Relaxed crystal structures

AgHgSBr (Pmma), relaxed in r2SCAN+D3:
{"group": "Pmma", "cell": {"a": 9.338, "b": 4.687, "c": 9.605}, "sites": [["Ag", "4i", 0.0871, 0, 0.2899], ["Hg", "2b", 0, 0.5, 0], ["Hg", "2f", 0.25, 0.5, 0.7281], ["S", "4j", -0.0043, 0.5, 0.7522], ["Br", "2e", 0.25, 0, 0.0153], ["Br", "2e", 0.25, 0, 0.5238]]}

AgHgSCl (Pbam), relaxed in r2SCAN+D3:
{"group": "Pbam", "cell": {"a": 6.745, "b": 12.748, "c": 4.492}, "sites": [["Ag", "4g", 0.2091, 0.0434, 0], ["Hg", "4h", 0.124, 0.757, 0.5], ["S", "4h", 0.1381, 0.1184, 0.5], ["Cl", "4g", 0.1267, 0.3642, 0]]}

AgHgSI (P212121), relaxed in r2SCAN+D3:
{"group": "P2_12_12_1", "cell": {"a": 7.415, "b": 7.78, "c": 8.545}, "sites": [["Hg", "4a", 0.366, 0.2601, 0.0255], ["S", "4a", 0.0984, 0.1795, 0.1603], ["Ag", "4a", 0.9278, 0.3547, 0.3694], ["I", "4a", 0.3943, 0.6671, 0.1647]]}

HgAuSCl (P21/m), relaxed in r2SCAN+D3:
{"group": "P2_1/m", "cell": {"a": 4.09, "b": 6.34, "c": 7.994, "beta": 93.86}, "sites": [["Hg", "2e", 0.2139, 0.25, 0.3921], ["Au", "2a", 0, 0, 0], ["S", "2e", 0.7981, 0.25, 0.174], ["Cl", "2e", 0.5869, 0.25, 0.6315]]}

HgAuSI (P21/m), relaxed in r2SCAN+D4:
{"group": "P2_1/m", "cell": {"a": 4.263, "b": 6.997, "c": 8.026, "beta": 91.45}, "sites": [["Hg", "2e", 0.2236, 0.25, 0.3771], ["Au", "2a", 0, 0, 0], ["S", "2e", 0.8297, 0.25, 0.1597], ["I", "2e", 0.5814, 0.25, 0.654]]}

AgHgSCl (P21/m), relaxed in r2SCAN:
{"group": "P2_1/m", "cell": {"a": 4.099, "b": 6.42, "c": 8.208, "beta": 100.33}, "sites": [["Hg", "2e", 0.2117, 0.25, 0.3838], ["Ag", "2a", 0, 0, 0], ["S", "2e", 0.7662, 0.25, 0.1613], ["Cl", "2e", 0.6289, 0.25, 0.6246]]}

HgAuSCl (P21/m), relaxed in r2SCAN:
{"group": "P2_1/m", "cell": {"a": 4.751, "b": 7.108, "c": 6.346, "beta": 89.13}, "sites": [["Hg", "2a", 0, 0, 0], ["S", "2e", 0.8505, 0.25, 0.226], ["Au", "2e", 0.1772, 0.25, 0.4804], ["Cl", "2e", 0.4782, 0.25, 0.7629]]}

HgAuSCl (P21/m), relaxed in r2SCAN+D3:
{"group": "P2_1/m", "cell": {"a": 4.64, "b": 6.993, "c": 6.299, "beta": 88.32}, "sites": [["Hg", "2a", 0, 0, 0], ["S", "2e", 0.8498, 0.25, 0.2349], ["Au", "2e", 0.1874, 0.25, 0.4852], ["Cl", "2e", 0.4942, 0.25, 0.7676]]}

HgAuSBr (P21/m), relaxed in r2SCAN:
{"group": "P2_1/m", "cell": {"a": 4.877, "b": 7.187, "c": 6.54, "beta": 88.94}, "sites": [["Hg", "2a", 0, 0, 0], ["S", "2e", 0.8483, 0.25, 0.214], ["Au", "2e", 0.1655, 0.25, 0.4626], ["Br", "2e", 0.4752, 0.25, 0.7497]]}

HgAuSCl (Pbcm), relaxed in r2SCAN+D3:
{"group": "Pbcm", "cell": {"a": 5.486, "b": 10.617, "c": 6.944}, "sites": [["Hg", "4a", 0, 0, 0], ["S", "4d", 0.9088, 0.1473, 0.25], ["Au", "4d", 0.2399, 0.2756, 0.25], ["Cl", "4d", 0.551, 0.4214, 0.25]]}
